Relaxed structures: I-42d SiO2(110) on F-43m BeSe(110)

3 cells of SiO2(110) on 4 of BeSe(110), with [001] along [1-10]; the film is strained by −0.1% and −0.5% in the plane and −0.1% along its normal. The learned potential PET-MAD placed the film on the substrate, for up to three pairs of terminations. DFT then relaxed up to 6 Å on each side of the interface, with the rest of the substrate held and the rest of the film rigid, and the same atoms of each slab alone.

The interface (40 Be, 66 O, 40 Se and 33 Si atoms), relaxed in r2SCAN+rVV10:
179
Lattice="-7.291 0 0 -3.6455 -10.311 0 0 0 50.4" pbc="T T F"
Se -7.289 -9.103 6.963
Se -3.643 -9.103 6.963
Se -7.289 -3.948 6.963
Se -3.643 -3.948 6.963
Be -9.112 -8.102 7.511
Be -5.466 -8.102 7.511
Be -5.466 -2.946 7.511
Be -1.821 -2.946 7.511
Be -7.288 -10.3 8.841
Be -3.643 -10.3 8.841
Be -7.288 -5.144 8.841
Be -3.643 -5.144 8.841
Se -9.112 -6.44 8.903
Se -5.467 -6.44 8.903
Se -5.467 -1.284 8.903
Se -1.821 -1.284 8.903
Se -7.29 -9.031 10.71
Se -3.645 -9.031 10.71
Be -9.112 -7.738 10.732
Be -5.467 -7.738 10.732
Se -7.29 -3.875 10.71
Se -3.645 -3.875 10.71
Be -5.467 -2.582 10.732
Be -1.821 -2.582 10.732
Se -9.114 -6.444 12.531
Se -5.468 -6.444 12.531
Be -7.291 -5.155 12.531
Be -3.646 -5.155 12.531
Se -5.468 -1.289 12.531
Se -1.823 -1.289 12.531
Be -3.646 0 12.531
Be 0 0 12.531
Se -7.291 -9.022 14.354
Se -3.646 -9.022 14.354
Be -9.114 -7.733 14.354
Be -5.468 -7.733 14.354
Se -7.291 -3.867 14.354
Se -3.646 -3.867 14.354
Be -5.468 -2.578 14.354
Be -1.823 -2.578 14.354
Se -9.114 -6.444 16.177
Se -5.468 -6.444 16.177
Be -7.291 -5.155 16.177
Be -3.646 -5.155 16.177
Se -5.468 -1.289 16.177
Se -1.823 -1.289 16.177
Be -3.646 0 16.177
Be 0 0 16.177
Se -7.291 -9.022 18
Se -3.646 -9.022 18
Be -9.114 -7.733 18
Be -5.468 -7.733 18
Se -7.291 -3.867 18
Se -3.646 -3.867 18
Be -5.468 -2.578 18
Be -1.823 -2.578 18
Be -7.294 -10.29 19.826
Be -3.643 -10.29 19.836
Se -9.104 -6.474 19.811
Be -7.302 -5.183 19.775
Be -3.634 -5.183 19.81
Se -5.471 -1.261 19.794
Se -1.828 -1.261 19.838
Se -5.474 -6.484 19.869
Se -7.317 -3.797 21.513
Se -3.659 -3.866 21.561
Be -5.45 -2.575 21.584
Se -7.303 -9.084 21.747
Se -3.631 -9.024 21.684
Be -5.481 -7.801 21.726
Be -9.143 -7.667 21.71
Be -1.864 -2.569 21.652
Be -7.446 -5.324 22.965
Be -3.668 -0.535 23.129
Be -10.071 -10.039 23.474
Se -9.162 -6.372 23.486
Se -5.563 -6.268 23.467
Se -5.438 -1.618 23.516
Be -3.489 -4.895 23.551
Se -1.749 -1.394 23.638
O -9.56 -9.122 24.495
O -3.393 -3.983 24.735
Si -2.314 -2.975 25.296
Si -6.166 -6.933 25.603
O -7.383 -7.981 25.698
Si -8.685 -8.985 25.805
O -8.219 -3.702 25.768
O -4.711 -7.439 26.079
O -4.34 -0.081 26.17
O -6.542 -5.588 26.404
O -2.792 -2.129 26.583
O -9.721 -8.587 26.992
Si -7.695 -4.619 27.004
Si -3.917 -8.069 27.347
Si -3.911 -1.184 27.25
O -8.898 -5.531 27.595
O -5.174 -2.075 27.68
O -4.949 -9.194 27.869
O -7.079 -3.753 28.219
O -3.658 -6.981 28.507
O -3.295 -0.458 28.555
Si -2.475 -5.947 28.894
Si -6.137 -2.6 28.854
Si -6.041 -9.512 29.017
O -6.976 -8.248 29.394
O -3.254 -4.65 29.433
O -7.045 -1.359 29.367
O -8.821 -6.539 30.069
O -5.272 -3.152 30.107
O -5.206 -9.921 30.325
Si -7.909 -7.748 30.637
Si -4.263 -4.311 30.637
Si -0.618 -0.874 30.637
O -8.823 -8.984 31.121
O -5.178 -5.547 31.121
O -1.532 -2.11 31.121
O -6.996 -7.27 31.878
O -3.35 -3.833 31.878
O -6.996 -0.396 31.878
Si -9.731 -9.467 32.362
Si -6.086 -6.03 32.362
Si -2.44 -2.593 32.362
O -3.357 -8.232 32.845
O -7.002 -4.795 32.845
O -3.357 -1.358 32.845
O -8.82 -9.946 33.604
O -5.175 -6.509 33.604
O -1.529 -3.072 33.604
Si -4.263 -7.748 34.088
Si -7.909 -4.311 34.088
Si -4.263 -0.874 34.088
O -5.178 -8.984 34.571
O -8.823 -5.547 34.571
O -5.178 -2.11 34.571
O -3.35 -7.27 35.328
O -6.996 -3.833 35.328
O -3.35 -0.396 35.328
Si -6.086 -9.467 35.812
Si -2.44 -6.03 35.812
Si -6.086 -2.593 35.812
O -7.002 -8.232 36.296
O -3.357 -4.795 36.296
O -7.002 -1.358 36.296
O -5.175 -9.946 37.054
O -8.82 -6.509 37.054
O -5.175 -3.072 37.054
Si -7.909 -7.748 37.538
Si -4.263 -4.311 37.538
Si -0.618 -0.874 37.538
O -8.823 -8.984 38.021
O -5.178 -5.547 38.021
O -1.532 -2.11 38.021
O -6.998 -7.271 38.785
O -3.353 -3.834 38.785
O -6.998 -0.397 38.785
Si -9.722 -9.475 39.267
Si -6.076 -6.038 39.267
Si -2.431 -2.601 39.267
O -3.325 -8.241 39.79
O -6.971 -4.803 39.79
O -3.325 -1.367 39.79
O -8.801 -9.962 40.496
O -5.156 -6.525 40.496
O -1.51 -3.088 40.496
Si -4.231 -7.738 41.022
Si -7.877 -4.301 41.022
Si -4.231 -0.864 41.022
O -5.126 -8.985 41.538
O -8.771 -5.548 41.538
O -5.126 -2.111 41.538
O -3.343 -7.157 42.241
O -6.989 -3.72 42.241
O -3.343 -0.283 42.241
Si -6.385 -9.137 42.536
Si -2.739 -5.7 42.536
Si -6.385 -2.263 42.536
O -6.936 -8.048 43.425
O -3.29 -4.611 43.425
O -6.936 -1.174 43.425

The strained slab of I-42d SiO2(110) alone (66 O and 33 Si atoms), relaxed in r2SCAN+rVV10:
99
Lattice="-7.291 0 0 -3.6455 -10.311 0 0 0 33.6" pbc="T T F"
O -1.616 -2.764 7.181
Si -1.706 -2.048 8.514
O -7.416 -7.651 8.629
O -0.573 -0.734 8.673
Si -10.415 -10.023 9.001
O -3.417 -8.468 8.988
Si -6.608 -6.429 9.01
O -3.126 -1.351 9.011
O -6.986 -4.88 9.086
O -5.314 -0.029 9.455
O -5.109 -6.527 9.615
O -1.298 -2.865 9.912
Si -4.17 -1.004 10.137
Si -4.246 -7.75 10.202
Si -7.847 -4.209 10.299
O -5.128 -8.966 10.785
O -8.801 -5.425 10.773
O -5.053 -2.204 10.768
O -3.272 -7.239 11.365
O -3.483 -0.258 11.4
O -6.874 -3.889 11.561
Si -6.119 -9.456 11.96
Si -2.418 -5.998 11.956
Si -6.015 -2.599 12.004
O -3.385 -4.81 12.449
O -6.971 -8.185 12.463
O -6.965 -1.355 12.456
O -5.223 -10.001 13.188
O -8.839 -6.529 13.208
O -5.138 -3.032 13.286
Si -7.905 -7.754 13.7
Si -4.26 -4.317 13.7
Si -0.614 -0.88 13.7
O -8.82 -8.991 14.184
O -5.174 -5.554 14.184
O -1.529 -2.117 14.184
O -6.993 -7.277 14.941
O -3.347 -3.84 14.941
O -6.993 -0.403 14.941
Si -9.728 -9.473 15.425
Si -6.083 -6.037 15.425
Si -2.437 -2.599 15.425
O -3.353 -8.238 15.908
O -6.999 -4.801 15.908
O -3.353 -1.364 15.908
O -8.817 -9.952 16.667
O -5.172 -6.515 16.667
O -1.526 -3.078 16.667
Si -4.26 -7.754 17.15
Si -7.905 -4.317 17.15
Si -4.26 -0.88 17.15
O -5.174 -8.991 17.634
O -8.82 -5.554 17.634
O -5.174 -2.117 17.634
O -3.347 -7.277 18.391
O -6.993 -3.84 18.391
O -3.347 -0.403 18.391
Si -6.083 -9.473 18.875
Si -2.437 -6.037 18.875
Si -6.083 -2.599 18.875
O -6.999 -8.238 19.358
O -3.353 -4.801 19.358
O -6.999 -1.364 19.358
O -5.172 -9.952 20.117
O -8.817 -6.515 20.117
O -5.172 -3.078 20.117
Si -7.905 -7.754 20.601
Si -4.26 -4.317 20.601
Si -0.614 -0.88 20.601
O -8.82 -8.991 21.084
O -5.174 -5.554 21.084
O -1.529 -2.117 21.084
O -6.995 -7.278 21.848
O -3.35 -3.841 21.848
O -6.995 -0.404 21.848
Si -9.719 -9.481 22.33
Si -6.073 -6.044 22.33
Si -2.428 -2.607 22.33
O -3.322 -8.247 22.853
O -6.968 -4.81 22.853
O -3.322 -1.373 22.853
O -8.798 -9.969 23.558
O -5.153 -6.532 23.558
O -1.507 -3.095 23.558
Si -4.228 -7.745 24.085
Si -7.874 -4.308 24.085
Si -4.228 -0.871 24.085
O -5.123 -8.991 24.601
O -8.768 -5.554 24.601
O -5.123 -2.117 24.601
O -3.34 -7.164 25.304
O -6.985 -3.727 25.304
O -3.34 -0.29 25.304
Si -6.382 -9.143 25.598
Si -2.736 -5.707 25.598
Si -6.382 -2.269 25.598
O -6.933 -8.055 26.487
O -3.287 -4.618 26.487
O -6.933 -1.181 26.487
